Relaxed structures: SrRuP

Films of SrRuP with (100) faces were cut to different thicknesses. Each has the bulk's composition, and bare surfaces. Indices refer to the conventional cell of the ordered crystal (P4/nmm). The in-plane lattice was held at the bulk's, and all atoms relaxed.

SrRuP (P4/nmm), relaxed in PBEsol:
{"group": "P4/nmm", "origin": 2, "cell": {"a": 3.999, "c": 8.781}, "sites": [["P", "2c", 0.25, 0.25, 0.1346], ["Ru", "2a", 0.25, 0.75, 0], ["Sr", "2c", 0.25, 0.25, 0.7003]]}

SrRuP (P4/nmm), relaxed in r2SCAN+SOC:
{"group": "P4/nmm", "origin": 2, "cell": {"a": 4.019, "c": 9.077}, "sites": [["P", "2c", 0.25, 0.25, 0.1296], ["Ru", "2a", 0.25, 0.75, 0], ["Sr", "2c", 0.25, 0.25, 0.7045]]}

The (100) surface of SrRuP (P4/nmm), 4.0 Å film, relaxed in r2SCAN:
6
Lattice="4.0199 0 0 0 9.078 0 0 0 14.9991" pbc="T T F"
P 2.01 8.405 6.171
Ru 0 0.222 6.583
Sr 2.01 2.555 7.103
Sr 0 6.523 7.896
Ru 2.01 8.856 8.416
P 0 0.673 8.828

The (100) surface of SrRuP (P4/nmm), 4.0 Å film, relaxed in PBEsol:
6
Lattice="3.9993 0 0 0 8.7803 0 0 0 14.9991" pbc="T T F"
P 2 7.976 6.231
Ru 0 0.149 6.567
Sr 2 2.445 6.876
Sr 0 6.336 8.123
Ru 2 8.632 8.432
P 0 0.804 8.769

The (100) surface of SrRuP (P4/nmm), 4.0 Å film, relaxed in r2SCAN+SOC:
6
Lattice="4.0192 0 0 0 9.0769 0 0 0 14.9991" pbc="T T F"
P 2.01 8.399 6.173
Ru 0 0.22 6.582
Sr 2.01 2.553 7.097
Sr 0 6.524 7.902
Ru 2.01 8.857 8.417
P 0 0.678 8.826

The (100) surface of SrRuP (P4/nmm), 6.0 Å film, relaxed in r2SCAN:
9
Lattice="4.0199 0 0 0 9.078 0 0 0 16.9982" pbc="T T F"
Sr 2.01 2.411 6.395
P 2.01 8.026 6.445
Ru 0 0.022 6.575
Ru 2.01 0.049 8.499
P 0 1.269 8.499
Sr 0 6.498 8.499
Ru 0 0.022 10.424
Sr 2.01 2.411 10.603
P 2.01 8.026 10.553

The (100) surface of SrRuP (P4/nmm), 6.0 Å film, relaxed in PBEsol:
9
Lattice="3.9993 0 0 0 8.7803 0 0 0 16.9982" pbc="T T F"
Sr 2 2.3 6.305
P 2 7.739 6.447
Ru 0 0.033 6.586
Ru 2 0.07 8.499
P 0 1.303 8.499
Sr 0 6.275 8.499
Ru 0 0.033 10.412
P 2 7.739 10.552
Sr 2 2.3 10.693

The (100) surface of SrRuP (P4/nmm), 6.0 Å film, relaxed in r2SCAN+SOC:
9
Lattice="4.0192 0 0 0 9.0769 0 0 0 16.9982" pbc="T T F"
Sr 2.01 2.415 6.399
P 2.01 8.024 6.445
Ru 0 0.022 6.574
Ru 2.01 0.048 8.499
P 0 1.268 8.499
Sr 0 6.494 8.499
Ru 0 0.022 10.424
Sr 2.01 2.415 10.599
P 2.01 8.024 10.553

The (100) surface of SrRuP (P4/nmm), 8.0 Å film, relaxed in r2SCAN:
12
Lattice="4.0199 0 0 0 9.078 0 0 0 18.9974" pbc="T T F"
P 2.01 8.201 6.405
Sr 2.01 2.54 6.47
Ru 0 0.186 6.574
Sr 0 6.489 8.238
Ru 2.01 0.077 8.523
P 0 1.282 8.607
P 2.01 7.796 10.39
Ru 0 9.001 10.474
Sr 2.01 2.589 10.759
Ru 2.01 8.892 12.424
Sr 0 6.538 12.527
P 0 0.877 12.592

The (100) surface of SrRuP (P4/nmm), 8.0 Å film, relaxed in PBEsol:
12
Lattice="3.9993 0 0 0 8.7803 0 0 0 18.9974" pbc="T T F"
Sr 2 2.394 6.383
P 2 7.85 6.425
Ru 0 0.141 6.595
Sr 0 6.227 8.27
Ru 2 0.07 8.53
P 0 1.28 8.598
P 2 7.5 10.399
Ru 0 8.71 10.468
Sr 2 2.553 10.727
Ru 2 8.639 12.403
P 0 0.93 12.572
Sr 0 6.386 12.615

The (100) surface of SrRuP (P4/nmm), 8.0 Å film, relaxed in r2SCAN+SOC:
12
Lattice="4.0192 0 0 0 9.0769 0 0 0 18.9974" pbc="T T F"
P 2.01 8.197 6.406
Sr 2.01 2.541 6.472
Ru 0 0.183 6.574
Sr 0 6.486 8.24
Ru 2.01 0.075 8.523
P 0 1.282 8.606
P 2.01 7.795 10.391
Ru 0 9.001 10.474
Sr 2.01 2.591 10.757
Ru 2.01 8.894 12.423
Sr 0 6.536 12.526
P 0 0.88 12.591

The (100) surface of SrRuP (P4/nmm), 10.0 Å film, relaxed in r2SCAN:
15
Lattice="4.0199 0 0 0 9.078 0 0 0 20.9965" pbc="T T F"
Sr 2.01 2.452 6.436
P 2.01 8.091 6.424
Ru 0 0.072 6.553
Sr 0 6.431 8.312
Ru 2.01 9.072 8.522
P 0 1.185 8.573
Sr 2.01 2.71 10.498
P 2.01 7.808 10.498
Ru 0 8.999 10.498
P 0 1.185 12.423
Ru 2.01 9.072 12.474
Sr 0 6.431 12.685
Ru 0 0.072 14.444
Sr 2.01 2.452 14.561
P 2.01 8.091 14.572

The (100) surface of SrRuP (P4/nmm), 10.0 Å film, relaxed in PBEsol:
15
Lattice="3.9993 0 0 0 8.7803 0 0 0 20.9965" pbc="T T F"
Sr 2 2.351 6.384
P 2 7.779 6.443
Ru 0 0.065 6.574
Sr 0 6.196 8.341
Ru 2 0.008 8.533
P 0 1.208 8.574
Sr 2 2.672 10.498
P 2 7.525 10.498
Ru 0 8.725 10.498
P 0 1.208 12.422
Ru 2 0.008 12.463
Sr 0 6.196 12.656
Ru 0 0.065 14.423
Sr 2 2.351 14.612
P 2 7.779 14.554

The (100) surface of SrRuP (P4/nmm), 10.0 Å film, relaxed in r2SCAN+SOC:
15
Lattice="4.0192 0 0 0 9.0769 0 0 0 20.9965" pbc="T T F"
Sr 2.01 2.454 6.438
P 2.01 8.089 6.425
Ru 0 0.071 6.553
Sr 0 6.429 8.313
Ru 2.01 9.071 8.523
P 0 1.186 8.573
Sr 2.01 2.711 10.498
P 2.01 7.807 10.498
Ru 0 8.998 10.498
P 0 1.186 12.423
Ru 2.01 9.071 12.474
Sr 0 6.429 12.684
Ru 0 0.071 14.443
Sr 2.01 2.454 14.559
P 2.01 8.089 14.572
